Relaxed structures from a DFT study of an interstitial O2 molecule in amorphous In-Ga-Zn oxide (In:Ga:Zn = 4:1:1)

They can include metastable forms and reference structures, such as a clean host or a free molecule. Learned potentials proposed many of the starting structures, and made any amorphous part.

A periodic cell (Ga12In48O104Zn12, net moment 2 μB), relaxed in r2SCAN:
176
Lattice="13.239 0 0 0 13.239 0 0 0 13.239" pbc="T T T"
O 6.965 5.447 0.247
O 10.65 10.951 0.317
O 11.119 5.049 0.502
O 8.969 7.436 0.47
O 5.858 8.085 0.619
O 1.706 1.958 0.692
O 3.47 9.989 0.718
O 3.958 13.229 0.744
In 0.709 3.891 0.801
O 6.864 11.513 0.808
In 3.739 7.878 1.048
O 11.774 8.331 0.972
Zn 8.711 1.962 1.14
In 5.262 4.515 1.124
O 0.446 6.01 1.132
Ga 11.882 6.552 1.1
O 8.953 13.236 1.126
In 4.799 11.409 1.209
In 13.05 0.9 1.395
In 0.179 9.521 1.525
In 7.385 7.031 1.828
O 6.973 2.692 1.892
O 3.632 5.793 1.865
O 4.377 2.794 2.111
In 2.909 1.024 2.221
O 12.593 2.831 2.188
O 8.964 5.238 2.163
In 10.749 11.625 2.243
Ga 7.765 12.277 2.233
O 1.607 8.296 2.331
O 1.238 12.976 2.398
In 10.818 4.177 2.498
O 11.623 0.134 2.722
O 9.492 2.541 2.892
O 6.198 5.491 2.9
Ga 5.847 1.722 3.002
O 11.706 6.095 3.004
O 12.458 10.644 2.972
O 8.956 11.126 3.035
O 4.2 8.219 3.09
Zn 3.079 3.763 3.192
O 1.27 4.445 3.162
In 0.885 6.477 3.229
O 4.953 10.996 3.212
In 7.759 4.062 3.381
O 7.395 8.476 3.374
O 6.91 0.032 3.537
O 4.464 0.56 3.635
In 4.428 6.231 3.891
In 10.83 1.495 4.137
O 2.264 2.066 4.065
In 0.281 12.399 4.142
In 2.522 8.948 4.182
In 0.234 3.017 4.292
In 5.607 9.191 4.283
Ga 11.275 7.125 4.466
O 13.033 7.742 4.548
In 8.564 9.732 4.537
Ga 5.554 12.169 4.477
O 6.655 2.47 4.595
O 11.323 3.627 4.607
O 10.476 8.798 4.64
O 3.995 4.356 4.774
O 2.405 6.835 4.795
O 1.261 10.445 4.808
O 12.777 1.131 4.915
In 12.489 9.708 5.042
Ga 3.312 0.797 5.138
O 8.29 5.114 5.096
O 6.723 10.792 5.209
O 9.646 0.255 5.259
O 5.446 7.29 5.404
O 3.861 9.682 5.628
O 12.136 11.672 5.616
O 1.829 13.001 5.572
In 7.873 1.141 5.718
Zn 5.388 3.396 5.696
O 4.403 12.57 5.91
Zn 2.795 3.509 6.221
In 9.95 4.559 6.212
O 10.778 6.553 6.16
Zn 2.635 11.174 6.25
O 4.076 1.992 6.395
O 0.884 3.07 6.413
In 7.037 6.226 6.383
O 9.176 10.543 6.428
Ga 2.148 6.445 6.609
O 7.955 8.107 6.636
In 10.465 12.183 6.718
In 0.573 0.9 6.832
O 8.833 2.681 6.85
O 0.418 5.84 6.916
Zn 4.555 8.341 6.984
In 9.937 8.593 7.029
O 6.072 4.367 7.144
O 12.105 8.961 7.081
Zn 7.235 10.988 7.144
O 6.953 13.095 7.083
O 3.029 5.017 7.329
Zn 12.334 7.062 7.407
O 11.42 3.844 7.565
Ga 13.227 4.194 7.633
O 2.697 7.884 7.587
In 4.94 0.498 7.667
O 12.004 0.67 7.767
O 1.53 11.275 7.885
O 8.685 5.309 7.971
O 5.739 9.695 7.992
O 5.721 6.91 8.053
In 10.442 2.127 8.203
O 9.606 0.143 8.334
O 2.034 0.999 8.313
In 7.504 3.562 8.508
In 13.067 10.3 8.498
O 11.034 10.999 8.532
In 4.623 5.203 8.621
In 7.104 8.267 8.782
O 6.244 1.716 8.906
O 9.198 8.354 9.099
O 7.742 11.153 9.108
O 4.246 12.455 9.099
In 7.749 0.133 9.24
O 11.586 6.835 9.198
O 0.519 3.911 9.35
Zn 1.927 2.539 9.489
In 2.053 12.503 9.542
In 9.734 6 9.625
In 11.385 12.901 9.551
O 8.914 2.47 9.701
In 2.458 7.947 9.655
O 0.481 8.684 9.728
In 4.988 10.621 9.66
O 3.506 3.55 9.944
O 6.138 4.422 9.957
In 9.509 10.288 9.98
O 3.449 6.242 10.117
O 13.134 11.842 10.147
O 3.184 9.755 10.186
Zn 5.194 2.625 10.38
O 11.362 1.604 10.516
Ga 12.265 7.913 10.544
O 10.796 4.414 10.591
O 6.365 7.962 10.777
O 1.315 1.34 10.941
In 12.796 4.664 11.054
O 10.296 11.997 11.107
Ga 10.003 2.851 11.174
O 8.49 5.84 11.231
O 11.19 9.269 11.211
Ga 3.187 4.827 11.284
O 7.49 13.139 11.283
O 4.531 1.177 11.416
In 6.379 5.93 11.495
O 2.504 12.117 11.528
Ga 12.875 1.521 11.627
Zn 5.601 12.892 11.615
O 5.42 10.938 11.683
O 12.74 6.656 11.779
O 8.496 10.022 11.983
In 12.205 11.342 12.047
In 2.494 10.137 12.15
O 6.699 2.741 12.153
O 1.582 4.803 12.167
In 2.769 0.753 12.373
O 4.645 4.893 12.367
In 6.572 9.311 12.384
O 12.692 3.115 12.492
O 2.587 7.949 12.453
In 8.722 12.094 12.586
Zn 1.228 6.728 12.709
O 12.553 0.114 12.797
O 9.322 3.018 12.85
O 6.698 1.751 12.855
O 0.512 10.286 12.919
In 10.09 8.966 13.047
In 9.08 5.217 13.172

A periodic cell (Ga12In48O104Zn12, net moment 2 μB), relaxed in HSE06:
176
Lattice="13.239 0 0 0 13.239 0 0 0 13.239" pbc="T T T"
O 6.97 5.452 0.254
O 10.668 10.933 0.317
O 11.111 5.044 0.523
O 8.993 7.433 0.486
O 5.881 8.114 0.616
O 1.706 1.955 0.695
O 3.531 10.006 0.677
In 0.705 3.878 0.792
O 6.825 11.585 0.793
O 3.906 13.22 0.755
O 11.785 8.309 0.942
In 5.246 4.565 1.131
Ga 11.873 6.538 1.131
In 3.77 7.907 1.056
O 8.963 13.23 1.095
Zn 8.748 1.964 1.151
O 0.434 5.986 1.153
In 4.791 11.439 1.245
In 13.064 0.899 1.421
In 0.154 9.509 1.525
In 7.392 7.056 1.817
O 7.002 2.68 1.922
O 3.652 5.834 1.875
O 4.392 2.833 2.11
In 2.907 1.055 2.22
O 12.615 2.837 2.191
O 8.973 5.229 2.175
In 10.758 11.634 2.224
Ga 7.766 12.301 2.208
O 1.58 8.317 2.362
O 1.242 13.005 2.441
In 10.824 4.175 2.514
O 11.612 0.141 2.712
O 9.521 2.541 2.894
O 6.21 5.521 2.892
Ga 5.852 1.737 3.014
O 11.69 6.097 3.016
O 12.45 10.645 2.961
O 8.96 11.147 3.003
O 4.189 8.239 3.1
Zn 3.086 3.772 3.216
O 1.276 4.466 3.206
In 0.887 6.487 3.238
O 4.963 11.002 3.222
In 7.752 4.077 3.374
O 7.396 8.493 3.369
O 6.909 0.028 3.531
O 4.461 0.583 3.613
In 4.437 6.248 3.891
In 10.844 1.492 4.134
O 2.273 2.077 4.075
In 2.515 8.949 4.198
In 0.294 12.392 4.162
In 0.236 3.025 4.288
In 5.609 9.196 4.279
Ga 11.264 7.131 4.469
In 8.577 9.758 4.497
Ga 5.582 12.167 4.476
O 6.659 2.468 4.61
O 11.33 3.618 4.606
O 13.018 7.742 4.551
O 10.465 8.799 4.617
O 4.019 4.378 4.779
O 2.402 6.845 4.799
O 1.244 10.439 4.815
O 12.789 1.137 4.901
In 12.469 9.709 5.03
Ga 3.319 0.794 5.13
O 8.27 5.093 5.111
O 6.732 10.776 5.204
O 9.66 0.283 5.277
O 5.457 7.298 5.395
O 3.855 9.689 5.626
O 12.118 11.671 5.594
O 1.831 13.011 5.595
In 7.889 1.16 5.721
Zn 5.39 3.394 5.712
O 4.423 12.586 5.881
Zn 2.799 3.505 6.22
In 9.937 4.564 6.217
O 10.759 6.551 6.15
Zn 2.607 11.167 6.26
O 4.073 1.981 6.402
O 0.877 3.088 6.404
In 7.027 6.222 6.387
O 9.189 10.537 6.393
Ga 2.152 6.436 6.606
O 7.947 8.081 6.669
In 10.462 12.181 6.713
In 0.556 0.932 6.82
O 8.832 2.688 6.854
O 0.425 5.859 6.961
Zn 4.568 8.348 6.977
In 9.911 8.597 7.031
O 12.068 8.97 7.067
Zn 7.258 10.976 7.139
O 6.968 13.101 7.054
O 6.075 4.368 7.159
O 3.044 5.016 7.323
Zn 12.309 7.069 7.399
O 11.416 3.842 7.548
In 4.973 0.477 7.635
Ga 13.22 4.2 7.631
O 2.71 7.877 7.571
O 12.001 0.686 7.769
O 1.516 11.236 7.909
O 8.69 5.292 7.989
O 5.75 9.692 8.026
O 5.715 6.904 8.051
In 10.438 2.131 8.185
O 9.616 0.156 8.325
O 1.953 1.006 8.336
In 7.502 3.559 8.514
In 13.04 10.297 8.495
O 11.037 11.019 8.523
In 4.619 5.212 8.631
In 7.098 8.249 8.791
O 6.256 1.688 8.891
O 4.188 12.44 9.014
O 9.177 8.395 9.093
O 7.799 11.185 9.076
In 7.768 0.118 9.227
O 11.536 6.854 9.185
O 0.506 3.91 9.346
Zn 1.904 2.539 9.52
In 2.011 12.513 9.526
In 11.38 12.909 9.547
In 9.743 5.949 9.635
In 2.418 7.93 9.61
In 4.896 10.625 9.626
O 8.937 2.493 9.685
O 0.453 8.667 9.687
O 3.496 3.544 9.964
O 6.127 4.406 9.952
In 9.515 10.293 9.979
O 3.395 6.234 10.103
O 3.179 9.682 10.227
O 13.111 11.845 10.152
Zn 5.161 2.574 10.334
Ga 12.25 7.899 10.53
O 11.362 1.578 10.551
O 10.828 4.394 10.583
O 6.404 7.903 10.782
O 1.315 1.332 10.979
In 12.815 4.649 11.055
O 10.31 11.982 11.106
Ga 10.014 2.848 11.171
O 8.517 5.796 11.245
O 11.183 9.249 11.213
Ga 3.197 4.832 11.293
O 7.527 13.16 11.27
O 4.542 1.124 11.409
In 6.413 5.89 11.495
O 2.508 12.086 11.487
O 5.47 10.919 11.594
Zn 5.65 12.862 11.611
Ga 12.872 1.508 11.656
O 12.783 6.636 11.727
O 8.491 10.027 11.999
In 12.21 11.352 12.055
O 6.672 2.727 12.2
O 1.6 4.786 12.189
In 2.478 10.122 12.162
In 6.561 9.296 12.337
In 2.779 0.711 12.361
O 4.656 4.923 12.368
O 12.701 3.117 12.489
O 2.566 7.957 12.538
In 8.731 12.095 12.566
Zn 1.229 6.705 12.73
O 12.566 0.109 12.832
O 9.317 3.019 12.838
O 6.651 1.757 12.889
O 0.511 10.309 12.943
In 10.092 8.963 13.04
In 9.082 5.206 13.198

A periodic cell (Ga12In48O104Zn12, charge -1, net moment 1 μB), relaxed in r2SCAN:
176
Lattice="13.239 0 0 0 13.239 0 0 0 13.239" pbc="T T T"
O 6.975 5.501 0.218
O 6.411 0.833 0.301
O 10.67 10.987 0.326
O 11.085 5.072 0.486
O 9.005 7.473 0.488
O 5.871 8.054 0.597
O 1.653 1.994 0.709
O 3.62 9.981 0.659
O 3.58 13.04 0.745
In 0.691 3.921 0.805
O 11.778 8.357 0.949
O 6.939 11.219 0.896
In 3.763 7.882 1.025
Zn 8.518 1.998 1.058
In 5.304 4.524 1.109
O 0.408 6.037 1.132
Ga 11.836 6.577 1.107
In 4.84 11.489 1.245
O 8.882 13.233 1.19
In 13.016 0.93 1.397
O 5.998 0.419 1.494
In 0.149 9.561 1.538
O 6.889 2.954 1.818
In 7.399 7.069 1.825
O 3.625 5.808 1.85
O 4.277 2.819 2.04
In 2.851 1.025 2.236
O 12.549 2.865 2.192
O 8.953 5.306 2.163
O 1.586 8.336 2.332
In 10.71 11.649 2.26
Ga 7.711 12.227 2.3
O 1.162 13.012 2.441
In 10.765 4.194 2.473
O 11.577 0.167 2.71
O 9.413 2.561 2.833
Ga 5.758 1.836 2.864
O 6.18 5.574 2.895
O 11.669 6.119 3
O 12.418 10.662 2.992
O 4.174 8.243 3.087
O 8.961 11.107 3.09
Zn 3.047 3.808 3.157
O 1.235 4.482 3.164
In 0.865 6.513 3.224
O 4.968 11.031 3.246
In 7.735 4.134 3.377
O 7.377 8.478 3.403
O 4.464 0.606 3.632
O 7.029 13.15 3.802
In 4.414 6.26 3.888
In 10.782 1.539 4.09
O 2.241 2.107 4.073
In 2.504 8.972 4.187
In 0.243 12.427 4.172
In 0.202 3.042 4.279
In 5.583 9.196 4.289
O 6.619 2.499 4.488
Ga 11.245 7.139 4.471
O 13.005 7.756 4.548
O 11.266 3.652 4.582
In 8.53 9.727 4.588
Ga 5.572 12.163 4.551
O 3.99 4.372 4.742
O 10.455 8.811 4.673
O 2.382 6.864 4.81
O 1.24 10.468 4.806
O 12.735 1.169 4.913
In 12.47 9.723 5.046
Ga 3.318 0.825 5.125
O 8.253 5.171 5.1
O 9.69 0.313 5.301
O 6.68 10.731 5.296
O 5.4 7.313 5.441
In 7.822 1.09 5.582
O 3.832 9.703 5.639
O 1.819 13.041 5.573
Zn 5.397 3.407 5.657
O 12.14 11.681 5.653
O 4.382 12.596 5.93
Zn 2.788 3.544 6.186
In 9.909 4.577 6.195
O 10.766 6.558 6.166
Zn 2.63 11.21 6.243
O 4.072 2.028 6.386
O 0.866 3.117 6.398
In 7.011 6.269 6.407
O 9.161 10.57 6.463
Ga 2.15 6.479 6.634
O 7.944 8.14 6.651
In 10.457 12.2 6.725
In 0.556 0.955 6.814
O 8.768 2.683 6.779
O 0.416 5.871 6.93
Zn 4.543 8.399 7.022
O 6.036 4.386 7.131
In 9.925 8.62 7.056
O 12.094 8.981 7.089
O 6.946 13.143 7.09
Zn 7.214 11.016 7.189
O 3.032 5.035 7.323
Zn 12.321 7.082 7.4
O 11.393 3.858 7.542
Ga 13.199 4.222 7.626
O 2.706 7.898 7.637
In 4.946 0.553 7.668
O 11.999 0.705 7.767
O 1.524 11.273 7.871
O 8.667 5.319 7.961
In 10.391 2.12 8.097
O 5.735 6.926 8.101
O 5.708 9.733 8.056
O 9.606 0.143 8.341
O 1.992 1.048 8.313
In 7.474 3.573 8.476
In 13.056 10.322 8.503
O 11.028 11.024 8.544
In 4.614 5.213 8.637
In 7.076 8.316 8.845
O 6.216 1.756 8.95
O 9.177 8.408 9.112
O 7.7 11.217 9.149
O 4.221 12.517 9.08
In 7.75 0.2 9.246
O 11.563 6.872 9.19
O 0.49 3.95 9.346
Zn 1.913 2.593 9.483
In 2.047 12.523 9.492
O 8.913 2.493 9.629
In 9.715 6.023 9.611
In 11.385 12.947 9.556
In 2.496 8.004 9.719
O 0.495 8.712 9.733
In 5.042 10.742 9.732
O 3.507 3.575 9.956
O 6.159 4.446 9.987
In 9.498 10.342 9.989
O 3.464 6.269 10.14
O 13.134 11.878 10.131
O 3.257 9.8 10.24
O 11.346 1.635 10.535
Zn 5.229 2.703 10.472
Ga 12.268 7.941 10.533
O 10.752 4.447 10.612
O 6.345 8.089 10.845
O 1.308 1.426 10.957
Ga 9.956 2.857 11.136
In 12.762 4.69 11.055
O 10.33 12.024 11.118
O 8.472 5.957 11.215
O 11.212 9.307 11.209
O 7.645 0.061 11.305
Ga 3.183 4.851 11.303
In 6.358 6.038 11.504
O 2.481 12.169 11.466
O 4.621 1.324 11.607
Ga 12.861 1.567 11.638
O 5.503 11.117 11.727
O 12.728 6.678 11.765
Zn 5.78 13.07 11.794
O 8.516 10.075 11.97
In 12.229 11.373 12.042
O 1.572 4.835 12.172
In 2.526 10.223 12.183
In 2.757 0.791 12.347
O 4.663 4.903 12.358
O 2.551 7.993 12.447
O 12.66 3.159 12.502
In 6.573 9.451 12.504
In 8.769 12.135 12.616
Zn 1.204 6.761 12.718
O 12.549 0.148 12.791
O 9.18 3.044 12.773
In 10.092 9.008 13.03
O 0.542 10.362 12.957
In 9.057 5.249 13.137

A periodic cell (Ga12In48O104Zn12, charge -1, net moment 1 μB), relaxed in HSE06:
176
Lattice="13.239 0 0 0 13.239 0 0 0 13.239" pbc="T T T"
O 6.988 5.517 0.223
O 6.352 0.872 0.304
O 10.687 10.98 0.327
O 11.08 5.071 0.507
O 9.035 7.474 0.504
O 5.901 8.092 0.61
O 3.674 9.993 0.624
O 1.646 1.992 0.725
In 0.684 3.91 0.802
O 3.549 13.036 0.765
O 11.791 8.341 0.925
O 6.891 11.255 0.901
In 3.805 7.902 1.036
O 8.856 0.007 1.146
Zn 8.536 2.022 1.059
In 5.311 4.558 1.114
Ga 11.829 6.569 1.136
O 0.397 6.016 1.154
In 4.818 11.509 1.288
In 13.024 0.929 1.425
O 5.977 0.466 1.478
In 0.143 9.543 1.53
O 6.889 2.977 1.826
In 7.413 7.094 1.818
O 3.662 5.834 1.858
O 4.275 2.855 2.036
In 2.846 1.05 2.239
O 12.559 2.869 2.197
O 8.963 5.303 2.175
In 10.741 11.636 2.255
Ga 7.719 12.237 2.275
O 1.554 8.35 2.381
In 10.769 4.193 2.487
O 1.161 13.04 2.487
O 11.548 0.176 2.684
O 9.425 2.567 2.833
Ga 5.743 1.873 2.861
O 6.2 5.605 2.889
O 11.655 6.123 3.013
O 12.434 10.654 2.983
O 4.163 8.257 3.1
O 8.978 11.122 3.055
Zn 3.046 3.824 3.175
O 1.232 4.499 3.203
In 0.857 6.521 3.241
O 4.951 11.034 3.268
In 7.732 4.154 3.374
O 7.383 8.497 3.401
O 4.456 0.635 3.615
O 7.034 13.134 3.79
In 4.429 6.271 3.884
In 10.788 1.534 4.081
O 2.247 2.121 4.088
In 2.5 8.967 4.212
In 0.267 12.416 4.202
In 0.2 3.043 4.275
In 5.586 9.196 4.285
O 6.622 2.499 4.485
Ga 11.231 7.144 4.477
O 11.265 3.639 4.579
O 12.99 7.747 4.571
In 8.545 9.755 4.55
Ga 5.596 12.154 4.556
O 4.014 4.389 4.742
O 10.448 8.814 4.65
O 2.38 6.865 4.812
O 1.231 10.459 4.829
O 12.741 1.169 4.898
In 12.457 9.718 5.041
Ga 3.325 0.824 5.121
O 8.233 5.153 5.117
O 9.699 0.337 5.313
O 6.691 10.713 5.289
O 5.415 7.315 5.431
In 7.827 1.094 5.563
O 3.834 9.704 5.642
O 12.114 11.677 5.619
O 1.82 13.054 5.601
Zn 5.403 3.406 5.668
O 4.395 12.605 5.907
Zn 2.793 3.538 6.178
In 9.896 4.578 6.197
O 10.743 6.556 6.158
Zn 2.617 11.205 6.26
O 4.075 2.016 6.394
O 0.857 3.132 6.39
In 7.003 6.265 6.419
O 9.174 10.566 6.429
Ga 2.15 6.463 6.628
O 7.936 8.113 6.695
In 10.453 12.2 6.718
In 0.541 0.988 6.806
O 8.759 2.683 6.77
O 0.42 5.884 6.977
Zn 4.561 8.398 7.016
O 6.039 4.386 7.146
In 9.898 8.628 7.064
O 12.056 8.991 7.081
O 6.953 13.147 7.056
Zn 7.235 11.002 7.186
O 3.045 5.031 7.314
Zn 12.294 7.088 7.388
O 11.387 3.851 7.522
In 4.973 0.533 7.646
Ga 13.191 4.223 7.628
O 2.715 7.891 7.609
O 11.993 0.719 7.762
O 1.513 11.241 7.899
O 8.673 5.295 7.976
In 10.378 2.12 8.063
O 5.728 6.921 8.107
O 5.72 9.73 8.091
O 9.614 0.154 8.331
O 1.922 1.054 8.336
In 7.47 3.563 8.477
In 13.031 10.323 8.502
O 11.033 11.048 8.535
In 4.606 5.218 8.647
O 6.233 1.727 8.939
In 7.071 8.302 8.863
O 4.169 12.495 9.004
O 9.159 8.454 9.111
O 7.761 11.247 9.114
In 7.766 0.185 9.235
O 11.514 6.893 9.177
O 0.48 3.94 9.343
Zn 1.905 2.59 9.519
In 2.007 12.537 9.485
O 8.938 2.51 9.612
In 9.728 5.965 9.616
In 11.382 12.959 9.55
In 2.452 7.989 9.655
O 0.467 8.698 9.695
In 4.949 10.738 9.708
O 3.504 3.584 9.967
O 6.152 4.435 9.979
In 9.503 10.351 9.989
O 3.407 6.268 10.125
O 13.115 11.885 10.136
O 3.251 9.719 10.279
Zn 5.209 2.671 10.448
Ga 12.251 7.928 10.521
O 11.348 1.604 10.577
O 10.791 4.424 10.598
O 6.387 8.043 10.862
O 1.31 1.409 10.992
Ga 9.971 2.854 11.129
In 12.788 4.673 11.055
O 10.347 12.013 11.115
O 8.504 5.915 11.223
O 11.209 9.292 11.213
O 7.663 0.062 11.292
Ga 3.197 4.862 11.313
O 2.494 12.129 11.433
In 6.398 6.005 11.5
O 4.595 1.27 11.558
O 5.541 11.103 11.646
Ga 12.863 1.553 11.668
O 12.773 6.658 11.712
Zn 5.801 13.054 11.769
O 8.517 10.089 11.99
In 12.236 11.384 12.049
O 1.594 4.818 12.195
In 2.516 10.194 12.196
In 2.764 0.741 12.341
O 4.682 4.93 12.357
O 12.674 3.161 12.501
In 6.562 9.461 12.477
O 2.537 7.996 12.553
In 8.789 12.146 12.594
Zn 1.207 6.735 12.738
O 12.569 0.141 12.826
O 9.188 3.056 12.76
In 10.096 9.011 13.026
O 0.542 10.374 12.97
In 9.064 5.246 13.158

A periodic cell (Ga12In48O104Zn12, charge -2), relaxed in r2SCAN:
176
Lattice="13.239 0 0 0 13.239 0 0 0 13.239" pbc="T T T"
O 7.027 5.374 0.192
O 6.769 0.708 0.325
O 4.148 9.925 0.362
O 10.97 10.806 0.407
O 11.098 5.001 0.495
O 9.131 7.376 0.537
O 5.978 7.848 0.484
O 1.64 1.977 0.701
O 3.621 13.062 0.738
In 0.683 3.914 0.798
O 11.805 8.278 0.899
O 7.009 11.133 0.922
Zn 8.396 1.925 0.953
In 3.888 7.81 0.962
In 5.311 4.497 1.09
O 0.382 6.013 1.144
Ga 11.787 6.525 1.141
O 9.09 13.048 1.238
In 4.944 11.606 1.263
In 13.021 0.907 1.406
In 0.016 9.611 1.532
O 6.288 0.297 1.65
O 6.835 2.962 1.792
In 7.476 6.988 1.822
O 3.622 5.76 1.856
O 4.244 2.788 2
In 2.837 1.016 2.234
O 12.556 2.845 2.192
O 8.948 5.25 2.174
In 10.646 11.7 2.208
O 1.494 8.408 2.347
Ga 7.721 12.257 2.348
O 1.17 12.982 2.45
In 10.738 4.131 2.464
O 11.636 0.139 2.775
Ga 5.735 1.79 2.796
O 9.376 2.484 2.782
O 6.181 5.56 2.879
O 11.63 6.087 3.018
O 4.147 8.24 3.013
Zn 3.035 3.811 3.127
O 12.347 10.679 3.054
O 1.22 4.497 3.198
In 0.844 6.538 3.21
O 4.967 11.03 3.237
O 8.956 11.105 3.153
In 7.713 4.082 3.369
O 7.381 8.45 3.361
O 4.453 0.585 3.614
In 4.405 6.25 3.863
O 7.067 13.045 3.988
In 10.757 1.521 4.086
O 2.228 2.105 4.059
In 2.481 8.993 4.146
In 5.576 9.166 4.218
In 0.196 12.428 4.181
In 0.192 3.034 4.28
O 6.597 2.464 4.452
Ga 11.22 7.12 4.481
O 11.223 3.625 4.569
O 12.977 7.733 4.58
In 8.505 9.699 4.599
Ga 5.568 12.102 4.609
O 3.989 4.361 4.717
O 10.432 8.79 4.698
O 2.381 6.877 4.775
O 1.218 10.471 4.826
O 12.714 1.178 4.948
In 12.444 9.719 5.045
Ga 3.307 0.818 5.107
O 8.22 5.155 5.088
O 6.637 10.639 5.328
O 9.708 0.351 5.378
O 5.388 7.316 5.403
In 7.796 1.064 5.599
Zn 5.407 3.405 5.634
O 3.824 9.716 5.58
O 1.798 13.05 5.574
O 12.174 11.669 5.752
O 4.354 12.589 5.94
Zn 2.788 3.56 6.167
In 9.877 4.57 6.187
O 10.747 6.535 6.173
Zn 2.6 11.211 6.236
O 4.062 2.034 6.361
O 0.866 3.124 6.397
In 6.996 6.281 6.394
O 9.14 10.576 6.474
Ga 2.142 6.493 6.596
O 7.937 8.145 6.625
In 0.538 0.955 6.832
O 8.724 2.687 6.769
In 10.45 12.186 6.752
O 0.416 5.878 6.937
Zn 4.549 8.447 6.976
O 6.011 4.406 7.118
In 9.904 8.63 7.075
O 12.063 8.988 7.096
O 6.906 13.123 7.128
Zn 7.204 10.993 7.202
O 3.04 5.066 7.291
Zn 12.306 7.086 7.375
O 11.379 3.848 7.52
Ga 13.185 4.224 7.615
O 2.692 7.945 7.559
In 4.898 0.578 7.673
O 11.992 0.69 7.815
O 1.536 11.262 7.902
In 10.37 2.1 8.046
O 8.65 5.334 7.951
O 5.715 6.967 8.075
O 5.678 9.765 8.061
O 2.002 1.064 8.309
O 9.579 0.139 8.352
In 7.447 3.602 8.476
In 13.018 10.366 8.479
In 4.597 5.263 8.639
O 10.986 11.02 8.587
O 6.183 1.801 8.933
In 7.039 8.348 8.866
O 9.141 8.412 9.117
O 4.187 12.539 9.078
In 7.702 0.197 9.21
O 11.545 6.875 9.166
O 7.69 11.202 9.172
O 0.467 3.938 9.336
Zn 1.92 2.61 9.487
In 2.028 12.545 9.514
O 8.927 2.542 9.585
In 9.695 6.035 9.607
In 2.485 8.095 9.618
In 11.308 12.939 9.615
O 0.481 8.753 9.704
In 5.094 10.817 9.76
O 3.482 3.654 9.95
O 6.145 4.519 9.996
O 3.386 6.338 10.097
In 9.472 10.325 10.06
O 13.108 11.901 10.134
O 3.339 9.793 10.294
Zn 5.21 2.777 10.447
O 11.34 1.631 10.55
Ga 12.266 7.944 10.5
O 10.729 4.476 10.659
O 1.308 1.407 10.934
O 6.307 8.178 10.858
In 12.762 4.693 11.048
Ga 9.952 2.843 11.108
O 8.469 6.039 11.221
O 11.198 9.284 11.193
O 10.295 12 11.212
O 7.693 0.21 11.252
Ga 3.165 4.939 11.296
O 2.488 12.163 11.485
O 4.577 1.449 11.615
Ga 12.866 1.556 11.634
In 6.363 6.147 11.58
O 12.761 6.683 11.715
O 5.692 11.321 11.666
Zn 5.835 0.066 11.881
O 8.495 10.058 12.043
In 12.272 11.358 12.053
O 1.566 4.856 12.181
In 2.604 10.217 12.232
In 2.763 0.801 12.342
O 4.62 5.08 12.381
O 12.68 3.155 12.482
O 2.545 8.017 12.579
In 6.437 9.534 12.576
In 8.57 12.157 12.618
O 9.186 3.005 12.749
O 12.57 0.144 12.793
Zn 1.176 6.789 12.752
In 10.095 8.985 13.038
O 0.635 10.387 12.991
In 9.091 5.194 13.087
